Relaxed surfaces of LiCoC4O4 (P-43m)

Miller indices refer to the conventional cell with roughly a = 5.6 Å. A slab's termination, or an adsorbate's site, needn't be the most stable one. Unless it was free, the lattice is the bulk crystal's, which may come from another functional.

A (100) slab (24 C, 6 Co, 6 Li and 24 O atoms), relaxed in r2SCAN+rVV10:
60
Lattice="7.8232 0 0 0 7.8232 0 0 0 30.6554" pbc="T T F"
O 1.879 3.842 7.693
O 1.421 7.421 8.43
O 6.18 7.463 8.436
C 1.087 3.974 8.516
Li 7.695 6.299 8.452
O 4.966 4.142 8.845
C 2.383 7.637 9.054
C 5.216 7.677 9.058
C 6.062 4.143 9.192
Co 7.715 4.122 9.805
Co 3.796 0.042 10.021
C 0.049 2.648 10.694
C 3.753 1.573 10.838
C 0.163 5.436 10.887
C 3.839 6.586 11.179
O 0.166 1.658 11.293
O 3.721 2.58 11.417
O 0.331 6.305 11.65
O 3.879 5.699 11.93
Li 0.3 0.187 12.529
Li 4.081 3.958 12.683
O 5.853 3.777 13.369
O 6.538 0.276 13.596
O 1.814 0.346 13.672
O 2.769 3.864 14.071
C 6.719 3.898 14.136
C 2.773 0.318 14.329
C 5.599 0.29 14.28
C 1.718 3.946 14.561
Co 4.202 0.29 15.303
Co 0.16 4.073 15.304
C 0.034 5.631 16.046
C 4.202 1.687 16.326
C 4.232 6.684 16.277
C 7.807 2.809 16.471
O 7.776 6.682 16.535
O 4.26 5.726 16.936
O 4.187 2.627 17.009
O 7.684 1.943 17.238
Li 0.046 0.172 17.923
Li 4.099 4.211 18.078
O 1.789 7.795 18.674
O 2.392 4.242 18.955
O 6.494 7.629 19.192
O 5.569 4.075 19.314
C 2.675 7.753 19.425
C 1.523 4.074 19.718
C 5.486 7.663 19.769
C 6.559 3.958 19.913
Co 3.954 7.708 20.584
Co 0.21 3.802 20.801
C 0.232 2.149 21.415
C 3.767 1.304 21.547
C 3.724 6.296 21.551
O 0.232 1.053 21.762
C 0.063 4.998 22.09
O 3.553 2.269 22.169
Li 2.387 3.783 22.154
O 3.507 5.334 22.175
O 7.754 5.791 22.912

A (110) slab (12 C, 3 Co, 3 Li and 12 O atoms), relaxed in r2SCAN+rVV10:
30
Lattice="5.5318 0 0 0 7.8232 0 0 0 26.6054" pbc="T T F"
O 0.887 0 7.153
C 1.637 0 8.021
C 3.772 1.393 9.31
O 4.48 2.325 9.287
O 4.48 5.499 9.287
C 3.772 6.431 9.31
Co 2.767 0 9.382
Li 5.412 3.912 9.554
C 1.808 0 10.813
O 1.178 3.912 10.91
O 1.163 0 11.784
C 1.825 3.912 11.878
Li 0.052 0 13.303
O 4.463 1.544 13.303
C 3.797 2.494 13.303
Co 2.802 3.912 13.303
C 3.797 5.329 13.303
O 4.463 6.28 13.303
C 1.825 3.912 14.727
O 1.163 0 14.821
O 1.178 3.912 15.696
C 1.808 0 15.793
Li 5.412 3.912 17.052
Co 2.767 0 17.224
C 3.772 1.393 17.295
O 4.48 2.325 17.318
O 4.48 5.499 17.318
C 3.772 6.431 17.295
C 1.637 0 18.585
O 0.887 0 19.453

A (110) slab (20 C, 5 Co, 5 Li and 20 O atoms), relaxed in r2SCAN+rVV10 with the first 14 atoms held:
50
Lattice="5.5318 0 0 0 7.8232 0 0 0 34.4286" pbc="T T F"
C 1.767 3.912 14.715
O 1.096 0 14.853
O 1.096 3.912 15.664
C 1.767 0 15.802
Co 2.766 0 17.214
C 3.764 1.412 17.214
O 4.435 2.361 17.214
Li 0 3.912 17.214
O 4.435 5.462 17.214
C 3.764 6.411 17.214
C 1.767 0 18.626
O 1.096 3.912 18.765
O 1.096 0 19.575
C 1.767 3.912 19.714
O 0.845 0 7.185
C 1.598 0 8.05
C 3.738 1.394 9.326
O 4.444 2.326 9.298
O 4.444 5.497 9.298
C 3.738 6.43 9.326
Co 2.735 0 9.406
Li 5.38 3.912 9.562
C 1.79 0 10.845
O 1.17 3.912 10.893
O 1.156 0 11.824
C 1.807 3.912 11.869
Li 0.003 0 13.304
O 4.43 1.545 13.343
C 3.763 2.496 13.325
Co 2.769 3.912 13.303
C 3.763 5.327 13.325
O 4.43 6.278 13.343
Li 0.003 0 21.124
O 4.43 1.545 21.086
C 3.763 2.496 21.103
Co 2.769 3.912 21.126
C 3.763 5.327 21.103
O 4.43 6.278 21.086
O 1.156 0 22.604
C 1.807 3.912 22.559
O 1.17 3.912 23.535
C 1.79 0 23.583
Li 5.38 3.912 24.866
Co 2.735 0 25.023
C 3.738 1.394 25.103
O 4.444 2.326 25.13
O 4.444 5.497 25.13
C 3.738 6.43 25.103
C 1.598 0 26.378
O 0.845 0 27.244
